Relaxed structures from a DFT study of interstitial H at the coincidence interface of RuAl(110) with Ta-terminated WC-type TaN(0001)

They can include metastable forms and reference structures, such as a clean host or a free molecule. Learned potentials proposed many of the starting structures, and made any amorphous part.

A periodic cell (Al72HN60Ru72Ta80), relaxed in r2SCAN with the first 64 atoms held:
285
Lattice="5.9655 8.4365 0 -11.931 8.4365 0 0.6049 -0.4314 24.0188" pbc="T T T"
Ru -0.198 3.877 0.05
Ru 2.674 3.873 0.046
Ru -9.371 7.977 0.029
Ru 2.785 8.096 0.05
Ru 5.657 8.091 0.046
Ru -6.388 12.195 0.029
Ru -3.021 3.96 0.136
Ru -6.536 7.944 0.085
Ru -0.039 8.178 0.136
Ru -3.553 12.163 0.085
Al -7.869 5.762 0.229
Al -4.887 9.981 0.229
Al 1.196 1.733 0.281
Al -4.742 5.963 0.293
Al 4.179 5.951 0.281
Al -1.648 6.105 0.28
Al -1.759 10.181 0.293
Al 1.334 10.323 0.28
Al -1.744 1.773 0.514
Al 1.239 5.992 0.514
Al -7.832 10.123 0.498
Al -4.849 14.341 0.498
N -7.121 5.087 20.329
N -4.138 9.305 20.329
N 0.288 2.91 20.411
N 2.993 4.179 20.408
N -2.124 4.574 20.388
N 0.577 5.854 20.417
N -4.454 6.329 20.361
N -9.497 6.762 20.38
N 3.271 7.128 20.411
N -1.829 7.568 20.38
N -6.803 8.029 20.374
N 5.976 8.397 20.408
N 0.858 8.792 20.388
N -9.223 9.69 20.395
N 3.56 10.072 20.417
N -1.472 10.547 20.361
N -6.514 10.981 20.38
N 1.154 11.786 20.38
N -3.82 12.247 20.374
N -6.24 13.908 20.395
Ta -5.48 4.962 21.841
Ta -7.744 6.663 21.811
Ta -5.074 7.925 21.828
Ta -2.498 9.18 21.841
Ta -4.761 10.881 21.811
Ta -2.091 12.143 21.828
Ta -0.699 1.495 21.908
Ta 2.005 2.802 21.868
Ta -3.192 3.158 21.86
Ta -0.463 4.375 21.855
Ta 2.284 5.713 21.908
Ta -2.798 6.119 21.855
Ta 4.987 7.02 21.868
Ta -0.21 7.376 21.86
Ta -10.173 8.265 21.854
Ta 2.52 8.593 21.855
Ta -7.499 9.578 21.879
Ta 0.185 10.337 21.855
Ta -7.19 12.484 21.854
Ta -4.517 13.796 21.879
Ru -2.602 7.623 24.012
Ru 0.381 11.841 24.012
Al -4.74 3.883 2.287
Ru -6.283 5.934 2.28
Ru -3.243 5.974 2.318
Al -10.758 8.018 2.332
Al -4.776 8.024 2.266
Al -1.757 8.101 2.287
Ru -6.264 10.118 2.334
Ru -3.3 10.152 2.28
Ru -0.26 10.193 2.318
Al -7.774 12.237 2.332
Al -1.794 12.242 2.266
Ru -3.282 14.336 2.334
Ru -0.245 1.74 2.409
Al -1.72 3.864 2.388
Al 1.21 3.88 2.355
Ru -0.289 5.99 2.384
Ru 2.738 5.959 2.409
Al -7.818 8.031 2.359
Al 1.263 8.082 2.389
Al 4.192 8.099 2.356
Ru -9.309 10.164 2.389
Ru 2.694 10.209 2.384
Al -4.836 12.249 2.359
Ru -6.327 14.383 2.389
Ru -3.27 3.854 4.449
Al -7.753 5.934 4.444
Al -4.769 5.945 4.427
Ru -9.264 8.047 4.433
Ru -6.254 8.04 4.407
Ru -3.273 8.055 4.409
Ru -0.287 8.072 4.449
Al -4.77 10.152 4.445
Al -1.786 10.163 4.429
Ru -6.281 12.265 4.434
Ru -3.272 12.258 4.406
Ru -0.291 12.273 4.407
Al -1.776 1.747 4.509
Al 1.19 1.741 4.535
Ru 2.691 3.844 4.457
Ru -0.289 3.861 4.478
Al -1.783 5.964 4.499
Al 1.207 5.966 4.509
Al 4.172 5.96 4.536
Ru 2.693 8.08 4.479
Ru 5.673 8.062 4.459
Al -7.754 10.151 4.459
Al 1.199 10.182 4.5
Al -4.772 14.37 4.46
Al -4.769 3.829 6.543
Ru -6.27 5.93 6.545
Al -7.755 8.048 6.482
Al -4.773 8.043 6.522
Al -1.786 8.047 6.546
Ru -3.287 10.148 6.548
Al -4.771 12.266 6.485
Al -1.793 12.26 6.518
Ru -0.3 1.752 6.618
Al -1.791 3.856 6.599
Al 1.201 3.855 6.563
Ru -3.288 5.942 6.58
Ru -0.287 5.962 6.62
Ru 2.683 5.972 6.62
Al -10.726 8.072 6.551
Al 1.193 8.074 6.602
Al 4.18 8.074 6.568
Ru -9.221 10.178 6.579
Ru -6.262 10.157 6.561
Ru -0.305 10.158 6.583
Ru 2.694 10.181 6.622
Al -7.744 12.291 6.551
Ru -6.239 14.397 6.58
Ru -3.279 14.375 6.561
Al -4.853 5.922 8.635
Ru -9.188 8.055 8.627
Ru -6.326 8.051 8.615
Al -1.863 10.137 8.642
Ru -6.206 12.275 8.628
Ru -3.34 12.265 8.619
Al 1.267 1.749 8.659
Ru -3.308 3.837 8.738
Ru -0.261 3.868 8.716
Ru 2.692 3.88 8.668
Al -7.764 5.906 8.669
Al -1.791 5.92 8.733
Al 4.246 5.97 8.662
Ru -3.285 8.005 8.661
Ru -0.322 8.057 8.739
Ru 2.715 8.091 8.727
Ru 5.676 8.097 8.668
Al -4.781 10.124 8.668
Al 1.185 10.138 8.741
Al -7.734 10.205 8.686
Ru -0.309 12.223 8.654
Al -4.75 14.421 8.685
Al -1.767 1.776 8.758
Al 1.214 5.997 8.762
Al -4.855 8.026 10.502
Al -10.689 8.099 10.528
Al -1.866 12.235 10.507
Al -7.708 12.321 10.528
Al -1.751 3.843 10.726
Al -7.74 8.062 10.738
Al 1.211 8.082 10.743
Al -4.758 12.28 10.74
Al -4.911 3.655 10.754
Al 1.332 3.999 10.766
Al -1.896 7.883 10.785
Al 4.316 8.218 10.767
Ru -0.036 1.853 10.91
Ru -3.524 5.889 10.861
Ru 2.939 6.079 10.914
Ru -0.575 10.064 10.926
Ru -6.382 5.865 10.979
Ru -0.244 5.94 11.038
Ru -3.404 10.086 10.987
Ru -9.144 10.201 10.991
Ru -6.269 10.203 10.978
Ru 2.752 10.174 11.04
Ru -6.163 14.417 10.989
Ru -3.284 14.42 10.978
H -3.671 4.845 12.355
Ta -5.109 7.893 13.145
Ta -2.128 12.116 13.147
Ta -0.791 1.462 13.21
Ta 1.923 2.694 13.209
Ta -3.076 3.22 13.235
Ta -0.412 4.424 13.207
Ta -5.388 4.957 13.24
Ta 2.181 5.683 13.21
Ta -2.663 6.26 13.226
Ta -7.792 6.593 13.178
Ta 4.905 6.909 13.209
Ta -0.106 7.484 13.213
Ta -10.246 8.253 13.152
Ta 2.572 8.634 13.206
Ta -2.373 9.192 13.221
Ta -7.542 9.561 13.175
Ta 0.297 10.434 13.208
Ta -4.805 10.806 13.18
Ta -7.264 12.47 13.152
Ta -4.56 13.779 13.176
N -7.106 5.077 14.644
N -6.833 8.013 14.636
N -4.126 9.298 14.646
N -9.255 9.668 14.647
N -6.549 10.938 14.638
N -3.851 12.232 14.637
N -6.272 13.885 14.648
N -3.566 15.157 14.638
N 0.262 2.88 14.681
N -4.736 3.38 14.719
N 2.964 4.168 14.653
N -2.065 4.629 14.695
N 0.557 5.868 14.684
N -4.417 6.338 14.659
N 3.244 7.098 14.681
N -1.753 7.609 14.71
N 5.948 8.385 14.655
N 0.916 8.844 14.694
N 3.54 10.083 14.685
N -1.431 10.557 14.655
Ta -0.704 1.5 16.1
Ta 1.982 2.774 16.088
Ta -3.07 3.214 16.108
Ta -0.398 4.46 16.102
Ta -5.442 4.923 16.091
Ta 2.277 5.718 16.099
Ta -2.761 6.182 16.097
Ta -7.835 6.608 16.064
Ta 4.964 6.992 16.088
Ta -0.087 7.432 16.103
Ta -5.144 7.88 16.054
Ta -10.242 8.264 16.063
Ta 2.584 8.677 16.102
Ta -2.461 9.144 16.087
Ta -7.547 9.545 16.068
Ta 0.221 10.398 16.096
Ta -4.853 10.827 16.064
Ta -2.161 12.098 16.055
Ta -7.26 12.482 16.063
Ta -4.564 13.763 16.069
N 0.295 2.909 17.542
N 2.986 4.185 17.533
N -2.083 4.612 17.539
N -7.141 5.06 17.504
N 0.598 5.866 17.544
N -4.457 6.328 17.515
N 3.278 7.127 17.542
N -1.779 7.578 17.532
N -6.838 8.017 17.505
N 5.969 8.403 17.533
N 0.899 8.829 17.539
N -4.159 9.279 17.503
N -9.236 9.676 17.521
N 3.581 10.084 17.545
N -1.475 10.547 17.515
N -6.552 10.955 17.51
N 1.204 11.796 17.534
N -3.855 12.235 17.505
N -6.253 13.894 17.521
N -3.568 15.173 17.51
Ta -7.831 6.616 18.939
Ta -5.145 7.881 18.942
Ta -4.849 10.834 18.939
Ta -2.162 12.099 18.942
Ta -0.701 1.505 18.997
Ta 1.992 2.781 18.976
Ta -3.088 3.193 18.979
Ta -0.405 4.459 18.983
Ta -5.451 4.919 18.955
Ta 2.282 5.723 18.997
Ta -2.779 6.162 18.968
Ta 4.975 6.999 18.976
Ta -0.105 7.412 18.978
Ta -10.228 8.283 18.964
Ta 2.578 8.677 18.983
Ta -2.469 9.137 18.954
Ta -7.534 9.562 18.968
Ta 0.203 10.38 18.968
Ta -7.245 12.501 18.964
Ta -4.551 13.78 18.968

A periodic cell (Al72HN60Ru72Ta80), relaxed in r2SCAN with the first 64 atoms held:
285
Lattice="5.9655 8.4365 0 -11.931 8.4365 0 0.6049 -0.4314 24.0188" pbc="T T T"
Ru -0.198 3.877 0.05
Ru 2.674 3.873 0.046
Ru -9.371 7.977 0.029
Ru 2.785 8.096 0.05
Ru 5.657 8.091 0.046
Ru -6.388 12.195 0.029
Ru -3.021 3.96 0.136
Ru -6.536 7.944 0.085
Ru -0.039 8.178 0.136
Ru -3.553 12.163 0.085
Al -7.869 5.762 0.229
Al -4.887 9.981 0.229
Al 1.196 1.733 0.281
Al -4.742 5.963 0.293
Al 4.179 5.951 0.281
Al -1.648 6.105 0.28
Al -1.759 10.181 0.293
Al 1.334 10.323 0.28
Al -1.744 1.773 0.514
Al 1.239 5.992 0.514
Al -7.832 10.123 0.498
Al -4.849 14.341 0.498
N -7.121 5.087 20.329
N -4.138 9.305 20.329
N 0.288 2.91 20.411
N 2.993 4.179 20.408
N -2.124 4.574 20.388
N 0.577 5.854 20.417
N -4.454 6.329 20.361
N -9.497 6.762 20.38
N 3.271 7.128 20.411
N -1.829 7.568 20.38
N -6.803 8.029 20.374
N 5.976 8.397 20.408
N 0.858 8.792 20.388
N -9.223 9.69 20.395
N 3.56 10.072 20.417
N -1.472 10.547 20.361
N -6.514 10.981 20.38
N 1.154 11.786 20.38
N -3.82 12.247 20.374
N -6.24 13.908 20.395
Ta -5.48 4.962 21.841
Ta -7.744 6.663 21.811
Ta -5.074 7.925 21.828
Ta -2.498 9.18 21.841
Ta -4.761 10.881 21.811
Ta -2.091 12.143 21.828
Ta -0.699 1.495 21.908
Ta 2.005 2.802 21.868
Ta -3.192 3.158 21.86
Ta -0.463 4.375 21.855
Ta 2.284 5.713 21.908
Ta -2.798 6.119 21.855
Ta 4.987 7.02 21.868
Ta -0.21 7.376 21.86
Ta -10.173 8.265 21.854
Ta 2.52 8.593 21.855
Ta -7.499 9.578 21.879
Ta 0.185 10.337 21.855
Ta -7.19 12.484 21.854
Ta -4.517 13.796 21.879
Ru -2.602 7.623 24.012
Ru 0.381 11.841 24.012
Al -4.739 3.882 2.287
Ru -6.282 5.934 2.281
Ru -3.242 5.974 2.318
Al -10.756 8.018 2.332
Al -4.775 8.024 2.267
Al -1.756 8.101 2.288
Ru -6.263 10.118 2.335
Ru -3.299 10.152 2.281
Ru -0.259 10.192 2.318
Al -7.772 12.236 2.332
Al -1.793 12.242 2.266
Ru -3.28 14.336 2.335
Ru -0.244 1.74 2.409
Al -1.719 3.863 2.388
Al 1.211 3.88 2.355
Ru -0.288 5.99 2.384
Ru 2.739 5.958 2.409
Al -7.817 8.031 2.361
Al 1.263 8.082 2.389
Al 4.194 8.098 2.355
Ru -9.308 10.164 2.389
Ru 2.695 10.208 2.384
Al -4.834 12.249 2.361
Ru -6.325 14.382 2.39
Ru -3.269 3.853 4.447
Al -7.75 5.934 4.446
Al -4.768 5.945 4.428
Ru -9.262 8.046 4.434
Ru -6.251 8.04 4.409
Ru -3.272 8.055 4.41
Al -4.766 10.152 4.446
Al -1.784 10.163 4.43
Ru -6.278 12.265 4.434
Ru -3.268 12.257 4.409
Ru -0.291 12.273 4.407
Al -1.775 1.747 4.51
Al 1.192 1.741 4.536
Ru 2.694 3.843 4.457
Ru -0.287 3.861 4.477
Al -1.782 5.964 4.5
Al 1.209 5.966 4.509
Al 4.175 5.959 4.536
Ru -0.286 8.072 4.45
Ru 2.695 8.08 4.479
Ru 5.676 8.062 4.458
Al -7.751 10.151 4.46
Al 1.2 10.182 4.5
Al -4.768 14.369 4.46
Al -4.773 3.829 6.538
Ru -6.267 5.931 6.549
Al -7.75 8.048 6.485
Al -4.769 8.043 6.525
Al -1.784 8.045 6.547
Al -4.767 12.266 6.486
Al -1.785 12.261 6.525
Ru -0.297 1.751 6.619
Al -1.787 3.855 6.594
Al 1.204 3.854 6.562
Ru -3.287 5.94 6.581
Ru -0.284 5.962 6.62
Ru 2.686 5.97 6.618
Al -10.722 8.072 6.551
Al 1.196 8.073 6.602
Al 4.184 8.073 6.565
Ru -3.282 10.149 6.55
Ru -9.218 10.178 6.58
Ru -6.257 10.156 6.562
Ru -0.302 10.157 6.586
Ru 2.696 10.181 6.622
Al -7.739 12.29 6.551
Ru -6.235 14.397 6.58
Ru -3.274 14.374 6.562
Al -4.842 5.926 8.642
Ru -6.32 8.048 8.621
Ru -9.184 8.054 8.628
Al -1.856 10.14 8.643
Ru -6.201 12.273 8.628
Ru -3.335 12.264 8.621
Al 1.271 1.751 8.661
Ru -3.314 3.838 8.719
Ru -0.261 3.874 8.715
Ru 2.698 3.879 8.666
Al -7.76 5.902 8.672
Al -1.796 5.927 8.732
Al 4.251 5.97 8.659
Ru -3.28 8.007 8.669
Ru -0.319 8.054 8.741
Ru 2.723 8.089 8.721
Ru 5.68 8.098 8.668
Al -4.778 10.122 8.671
Al 1.188 10.134 8.748
Al -7.729 10.203 8.686
Ru -0.295 12.224 8.669
Al -4.745 14.42 8.686
Al -1.763 1.779 8.76
Al 1.221 5.997 8.759
Al -4.847 8.018 10.51
Al -10.684 8.099 10.526
Al -1.86 12.233 10.512
Al -7.702 12.319 10.526
Al -1.798 3.911 10.68
Al -7.739 8.059 10.741
Al 1.222 8.087 10.738
Al -4.752 12.274 10.741
Al -4.879 3.647 10.788
Al 1.335 3.993 10.759
Al -1.9 7.868 10.784
Al 4.323 8.207 10.766
Ru -0.041 1.844 10.908
Ru -3.56 5.849 10.925
Ru 2.945 6.073 10.911
Ru -0.576 10.059 10.923
Ru -6.384 5.863 10.99
Ru -0.215 5.948 11.04
Ru -3.4 10.078 10.989
Ru -9.142 10.203 10.993
Ru -6.268 10.2 10.98
Ru 2.77 10.158 11.03
Ru -6.158 14.411 10.988
Ru -3.284 14.417 10.98
H -1.398 3.055 12.489
Ta -5.109 7.898 13.148
Ta -10.238 8.247 13.148
Ta -2.131 12.113 13.149
Ta -0.779 1.407 13.233
Ta 1.921 2.693 13.21
Ta -3.134 3.281 13.227
Ta -0.395 4.466 13.221
Ta -5.367 4.974 13.222
Ta 2.191 5.693 13.209
Ta -2.689 6.231 13.206
Ta -7.789 6.587 13.181
Ta 4.905 6.894 13.206
Ta -0.106 7.491 13.211
Ta 2.573 8.65 13.203
Ta -2.376 9.189 13.22
Ta -7.54 9.561 13.177
Ta 0.292 10.442 13.205
Ta -4.802 10.805 13.182
Ta -7.265 12.464 13.151
Ta -4.559 13.774 13.177
N -7.111 5.08 14.65
N -6.834 8.014 14.638
N -4.126 9.298 14.649
N -9.255 9.667 14.646
N -6.55 10.937 14.639
N -3.852 12.23 14.64
N -6.271 13.881 14.649
N -3.566 15.155 14.639
N 0.262 2.881 14.684
N -4.739 3.391 14.712
N 2.963 4.166 14.653
N -2.071 4.629 14.692
N 0.555 5.868 14.678
N -4.417 6.342 14.654
N 3.244 7.098 14.679
N -1.752 7.608 14.709
N 5.949 8.38 14.656
N 0.914 8.849 14.69
N 3.541 10.088 14.684
N -1.435 10.557 14.657
Ta -0.706 1.5 16.104
Ta 1.981 2.774 16.088
Ta -3.072 3.216 16.105
Ta -0.4 4.46 16.104
Ta -5.445 4.927 16.088
Ta 2.277 5.719 16.099
Ta -2.763 6.184 16.093
Ta -7.836 6.608 16.065
Ta 4.963 6.989 16.089
Ta -0.088 7.435 16.101
Ta -5.144 7.881 16.055
Ta -10.241 8.263 16.064
Ta 2.583 8.679 16.1
Ta -2.461 9.144 16.087
Ta -7.547 9.545 16.07
Ta 0.22 10.401 16.094
Ta -4.854 10.826 16.065
Ta -2.162 12.099 16.056
Ta -7.26 12.482 16.064
Ta -4.565 13.762 16.07
N 0.294 2.91 17.542
N 2.985 4.185 17.533
N -2.084 4.612 17.538
N -7.142 5.061 17.505
N 0.597 5.867 17.542
N -4.457 6.329 17.515
N 3.277 7.128 17.541
N -1.779 7.579 17.53
N -6.838 8.017 17.506
N 5.968 8.402 17.534
N 0.899 8.831 17.537
N -4.158 9.279 17.504
N -9.237 9.676 17.521
N 3.579 10.085 17.543
N -1.474 10.547 17.515
N -6.552 10.955 17.511
N 1.203 11.797 17.532
N -3.856 12.235 17.506
N -6.254 13.894 17.522
N -3.569 15.174 17.511
Ta -7.831 6.616 18.94
Ta -5.145 7.881 18.943
Ta -4.849 10.834 18.94
Ta -2.162 12.099 18.943
Ta -0.701 1.505 18.997
Ta 1.992 2.781 18.977
Ta -3.089 3.194 18.978
Ta -0.405 4.459 18.983
Ta -5.451 4.919 18.954
Ta 2.281 5.723 18.996
Ta -2.78 6.162 18.966
Ta 4.975 6.999 18.976
Ta -0.106 7.412 18.977
Ta -10.228 8.283 18.965
Ta 2.577 8.677 18.983
Ta -2.468 9.137 18.954
Ta -7.534 9.562 18.968
Ta 0.203 10.38 18.967
Ta -7.246 12.501 18.964
Ta -4.552 13.78 18.968

A periodic cell (Al72HN60Ru72Ta80), relaxed in r2SCAN with the first 64 atoms held:
285
Lattice="5.9655 8.4365 0 -11.931 8.4365 0 0.6049 -0.4314 24.0188" pbc="T T T"
Ru -0.198 3.877 0.05
Ru 2.674 3.873 0.046
Ru -9.371 7.977 0.029
Ru 2.785 8.096 0.05
Ru 5.657 8.091 0.046
Ru -6.388 12.195 0.029
Ru -3.021 3.96 0.136
Ru -6.536 7.944 0.085
Ru -0.039 8.178 0.136
Ru -3.553 12.163 0.085
Al -7.869 5.762 0.229
Al -4.887 9.981 0.229
Al 1.196 1.733 0.281
Al -4.742 5.963 0.293
Al 4.179 5.951 0.281
Al -1.648 6.105 0.28
Al -1.759 10.181 0.293
Al 1.334 10.323 0.28
Al -1.744 1.773 0.514
Al 1.239 5.992 0.514
Al -7.832 10.123 0.498
Al -4.849 14.341 0.498
N -7.121 5.087 20.329
N -4.138 9.305 20.329
N 0.288 2.91 20.411
N 2.993 4.179 20.408
N -2.124 4.574 20.388
N 0.577 5.854 20.417
N -4.454 6.329 20.361
N -9.497 6.762 20.38
N 3.271 7.128 20.411
N -1.829 7.568 20.38
N -6.803 8.029 20.374
N 5.976 8.397 20.408
N 0.858 8.792 20.388
N -9.223 9.69 20.395
N 3.56 10.072 20.417
N -1.472 10.547 20.361
N -6.514 10.981 20.38
N 1.154 11.786 20.38
N -3.82 12.247 20.374
N -6.24 13.908 20.395
Ta -5.48 4.962 21.841
Ta -7.744 6.663 21.811
Ta -5.074 7.925 21.828
Ta -2.498 9.18 21.841
Ta -4.761 10.881 21.811
Ta -2.091 12.143 21.828
Ta -0.699 1.495 21.908
Ta 2.005 2.802 21.868
Ta -3.192 3.158 21.86
Ta -0.463 4.375 21.855
Ta 2.284 5.713 21.908
Ta -2.798 6.119 21.855
Ta 4.987 7.02 21.868
Ta -0.21 7.376 21.86
Ta -10.173 8.265 21.854
Ta 2.52 8.593 21.855
Ta -7.499 9.578 21.879
Ta 0.185 10.337 21.855
Ta -7.19 12.484 21.854
Ta -4.517 13.796 21.879
Ru -2.602 7.623 24.012
Ru 0.381 11.841 24.012
Al -4.741 3.882 2.288
Ru -6.283 5.934 2.281
Ru -3.243 5.974 2.318
Al -10.756 8.018 2.332
Al -4.776 8.024 2.267
Al -1.759 8.101 2.288
Ru -6.264 10.117 2.335
Ru -3.3 10.152 2.281
Ru -0.26 10.192 2.319
Al -7.774 12.236 2.332
Al -1.793 12.242 2.267
Ru -3.281 14.335 2.334
Ru -0.245 1.74 2.409
Al -1.721 3.863 2.389
Al 1.209 3.88 2.355
Ru -0.289 5.99 2.384
Ru 2.737 5.958 2.409
Al -7.818 8.031 2.36
Al 1.263 8.082 2.387
Al 4.19 8.098 2.353
Ru -9.309 10.164 2.389
Ru 2.693 10.209 2.384
Al -4.835 12.249 2.36
Ru -6.327 14.382 2.389
Al -7.752 5.934 4.445
Al -4.769 5.945 4.429
Ru -9.263 8.046 4.433
Ru -6.253 8.039 4.408
Ru -3.274 8.055 4.41
Ru -0.287 8.072 4.448
Al -4.769 10.152 4.446
Al -1.786 10.163 4.431
Ru -6.282 12.264 4.433
Ru -3.27 12.257 4.409
Ru -0.291 12.273 4.41
Al -1.779 1.748 4.509
Al 1.188 1.74 4.534
Ru 2.69 3.843 4.457
Ru -3.272 3.854 4.45
Ru -0.29 3.861 4.479
Al -1.785 5.964 4.501
Al 1.206 5.965 4.51
Al 4.17 5.958 4.535
Ru 2.692 8.08 4.478
Ru 5.669 8.062 4.453
Al -7.755 10.15 4.46
Al 1.199 10.182 4.501
Al -4.773 14.369 4.458
Al -4.771 3.828 6.549
Ru -6.268 5.93 6.546
Al -7.748 8.046 6.486
Al -4.776 8.043 6.528
Al -1.783 8.047 6.543
Al -10.739 8.07 6.537
Al -4.771 12.264 6.484
Al -1.789 12.26 6.527
Ru -0.304 1.753 6.616
Al -1.792 3.855 6.6
Al 1.199 3.855 6.566
Ru -3.287 5.941 6.585
Ru -0.288 5.961 6.622
Ru 2.681 5.97 6.619
Al 1.192 8.073 6.6
Al 4.179 8.072 6.564
Ru -3.285 10.147 6.55
Ru -9.225 10.176 6.578
Ru -6.263 10.155 6.561
Ru -0.303 10.16 6.587
Ru 2.693 10.18 6.624
Al -7.746 12.288 6.55
Ru -6.242 14.393 6.579
Ru -3.282 14.373 6.558
Al -4.836 5.922 8.642
Ru -6.323 8.04 8.634
Ru -9.212 8.056 8.601
Al -1.854 10.143 8.642
Ru -6.209 12.27 8.627
Ru -3.344 12.261 8.621
Al 1.256 1.756 8.658
Ru -3.304 3.833 8.739
Ru -0.268 3.872 8.722
Ru 2.692 3.878 8.668
Al -7.773 5.904 8.658
Al -1.796 5.919 8.744
Al 4.245 5.968 8.661
Ru -3.275 8.009 8.661
Ru -0.322 8.053 8.739
Ru 2.715 8.09 8.723
Ru 5.671 8.095 8.664
Al -4.785 10.118 8.668
Al 1.182 10.139 8.746
Al -7.734 10.199 8.681
Ru -0.3 12.23 8.674
Al -4.755 14.414 8.683
Al -1.767 1.776 8.761
Al 1.217 5.995 8.761
Al -4.817 8.025 10.504
Al -10.698 8.101 10.523
Al -1.872 12.226 10.51
Al -7.704 12.317 10.528
Al -1.769 3.858 10.741
Al -7.832 8.08 10.681
Al 1.212 8.078 10.741
Al -4.769 12.275 10.74
Al -4.88 3.649 10.789
Al 1.329 4.002 10.765
Al -1.9 7.872 10.785
Al 4.316 8.215 10.765
Ru -0.045 1.858 10.913
Ru -6.375 5.845 10.935
Ru -3.541 5.837 10.925
Ru 2.941 6.076 10.914
Ru -0.573 10.058 10.929
Ru -0.234 5.945 11.041
Ru -3.403 10.091 10.987
Ru -9.157 10.216 10.982
Ru -6.273 10.178 10.991
Ru 2.751 10.161 11.042
Ru -6.162 14.416 10.989
Ru -3.286 14.411 10.97
H -6.486 7.278 11.942
Ta -10.245 8.252 13.149
Ta -2.123 12.116 13.149
Ta -0.804 1.468 13.21
Ta 1.92 2.697 13.21
Ta -3.092 3.266 13.212
Ta -0.412 4.425 13.206
Ta -5.351 4.964 13.229
Ta 2.179 5.687 13.21
Ta -2.679 6.223 13.209
Ta -7.794 6.592 13.203
Ta 4.906 6.911 13.207
Ta -0.107 7.484 13.211
Ta -5.088 7.897 13.165
Ta 2.572 8.643 13.205
Ta -2.364 9.193 13.222
Ta -7.551 9.574 13.174
Ta 0.299 10.444 13.208
Ta -4.799 10.806 13.182
Ta -7.263 12.471 13.151
Ta -4.558 13.778 13.175
N -6.834 8.017 14.641
N -9.256 9.669 14.647
N -6.549 10.939 14.637
N -3.849 12.232 14.637
N -6.272 13.886 14.647
N -3.564 15.155 14.638
N 0.26 2.882 14.68
N -4.734 3.394 14.709
N 2.963 4.17 14.652
N -2.067 4.629 14.694
N -7.109 5.078 14.654
N 0.557 5.87 14.684
N -4.408 6.338 14.663
N 3.244 7.101 14.679
N -1.749 7.609 14.71
N 5.949 8.388 14.65
N 0.916 8.848 14.691
N -4.12 9.3 14.651
N 3.539 10.088 14.684
N -1.429 10.558 14.657
Ta -0.705 1.501 16.098
Ta 1.981 2.776 16.088
Ta -3.069 3.216 16.103
Ta -0.398 4.461 16.101
Ta -5.442 4.927 16.09
Ta 2.277 5.72 16.099
Ta -2.758 6.183 16.096
Ta -7.835 6.609 16.069
Ta 4.964 6.993 16.087
Ta -0.086 7.435 16.102
Ta -5.141 7.881 16.06
Ta -10.242 8.265 16.063
Ta 2.585 8.68 16.101
Ta -2.458 9.145 16.088
Ta -7.547 9.546 16.07
Ta 0.223 10.402 16.095
Ta -4.853 10.827 16.064
Ta -2.16 12.1 16.056
Ta -7.26 12.484 16.063
Ta -4.564 13.763 16.069
N 0.295 2.91 17.541
N 2.986 4.186 17.533
N -2.082 4.613 17.539
N -7.141 5.061 17.506
N 0.598 5.867 17.543
N -4.456 6.33 17.517
N -9.534 6.738 17.512
N 3.278 7.129 17.541
N -1.778 7.579 17.532
N -6.838 8.019 17.507
N 5.969 8.403 17.532
N 0.9 8.831 17.538
N -4.157 9.28 17.505
N -9.237 9.677 17.521
N 3.581 10.085 17.543
N -1.473 10.548 17.516
N -6.551 10.956 17.51
N 1.204 11.798 17.533
N -3.855 12.236 17.505
N -6.254 13.895 17.521
Ta -7.831 6.616 18.941
Ta -5.144 7.881 18.944
Ta -4.848 10.834 18.94
Ta -2.162 12.099 18.943
Ta -0.701 1.505 18.996
Ta 1.992 2.781 18.976
Ta -3.088 3.194 18.978
Ta -0.405 4.459 18.983
Ta -5.45 4.919 18.955
Ta 2.282 5.724 18.996
Ta -2.779 6.162 18.967
Ta 4.975 7 18.976
Ta -0.105 7.413 18.978
Ta -10.228 8.283 18.964
Ta 2.578 8.678 18.983
Ta -2.468 9.137 18.954
Ta -7.534 9.562 18.968
Ta 0.204 10.381 18.967
Ta -7.246 12.501 18.964
Ta -4.552 13.78 18.968
